Relaxed crystal structures

Fe4Co2BP2 (Amm2), relaxed in r2SCAN:
{"group": "Amm2", "cell": {"a": 3.183, "b": 10.007, "c": 5.805}, "sites": [["B", "2a", 0, 0, 0], ["Fe", "2a", 0, 0, 0.3827], ["Fe", "4d", 0, 0.1935, 0.7802], ["Fe", "2b", 0.5, 0, 0.7371], ["Co", "4e", 0.5, 0.1265, 0.1047], ["P", "4e", 0.5, 0.3316, -0.0254]]}

Fe7Co4Si5 (P-43m), relaxed in r2SCAN:
{"group": "P-43m", "cell": {"a": 5.541}, "sites": [["Si", "1a", 0, 0, 0], ["Si", "3c", 0, 0.5, 0.5], ["Si", "1b", 0.5, 0.5, 0.5], ["Fe", "3d", 0.5, 0, 0], ["Fe", "4e", 0.2523, 0.2523, 0.2523], ["Co", "4e", 0.7475, 0.7475, 0.7475]]}

Fe7Co4Si5 (I-42m), relaxed in r2SCAN:
{"group": "I-42m", "cell": {"a": 5.54, "c": 11.092}, "sites": [["Si", "2a", 0, 0, 0], ["Fe", "2b", 0, 0, 0.5], ["Fe", "4d", 0, 0.5, 0.25], ["Si", "4c", 0, 0.5, 0], ["Si", "4e", 0, 0, 0.2526], ["Fe", "8i", 0.2467, 0.2467, 0.1239], ["Co", "8i", 0.2533, 0.2533, 0.3762]]}

Fe7Co4Si5 (Amm2), relaxed in r2SCAN:
{"group": "Amm2", "cell": {"a": 3.912, "b": 7.839, "c": 11.102}, "sites": [["Si", "2a", 0, 0, 0], ["Fe", "2a", 0, 0, 0.4999], ["Fe", "4e", 0.5, 0.2504, 0.2501], ["Si", "4e", 0.5, 0.2522, 0.0001], ["Si", "2a", 0, 0, 0.2511], ["Si", "2a", 0, 0, 0.7486], ["Fe", "2b", 0.5, 0, 0.1218], ["Fe", "2b", 0.5, 0, 0.6258], ["Fe", "4d", 0, 0.2462, 0.8758], ["Co", "2b", 0.5, 0, 0.8796], ["Co", "2b", 0.5, 0, 0.3737], ["Co", "4d", 0, 0.245, 0.1236]]}

Fe7Co4Si5 (Amm2), relaxed in PBE:
{"group": "Amm2", "cell": {"a": 3.944, "b": 7.905, "c": 11.207}, "sites": [["Si", "2a", 0, 0, 0], ["Fe", "2a", 0, 0, 0.5], ["Fe", "4e", 0.5, 0.2504, 0.2501], ["Si", "4e", 0.5, 0.254, 0], ["Si", "2a", 0, 0, 0.252], ["Si", "2a", 0, 0, 0.7478], ["Fe", "2b", 0.5, 0, 0.1217], ["Fe", "2b", 0.5, 0, 0.6259], ["Fe", "4d", 0, 0.2458, 0.8759], ["Co", "2b", 0.5, 0, 0.8804], ["Co", "2b", 0.5, 0, 0.3737], ["Co", "4d", 0, 0.2441, 0.123]]}

FeCoSi (P-3m1), relaxed in PBE:
{"group": "P-3m1", "cell": {"a": 3.949, "c": 9.753}, "sites": [["Fe", "1a", 0, 0, 0], ["Fe", "1b", 0, 0, 0.5], ["Fe", "2d", "1/3", "2/3", 0.0923], ["Si", "2d", "1/3", "2/3", 0.8451], ["Co", "2c", 0, 0, 0.2522], ["Si", "2d", "1/3", "2/3", 0.3388], ["Co", "2d", "1/3", "2/3", 0.5878]]}

FeCoSi (Imm2), relaxed in r2SCAN:
{"group": "Imm2", "cell": {"a": 3.921, "b": 5.551, "c": 11.774}, "sites": [["Si", "2a", 0, 0, -0.0005], ["Fe", "2a", 0, 0, 0.3368], ["Fe", "2a", 0, 0, 0.6702], ["Si", "2b", 0, 0.5, 0], ["Si", "2b", 0, 0.5, 0.3328], ["Si", "2b", 0, 0.5, 0.6736], ["Co", "4d", 0, 0.7415, 0.5042], ["Fe", "4d", 0, 0.7535, 0.8376], ["Co", "4d", 0, 0.7538, 0.1642]]}
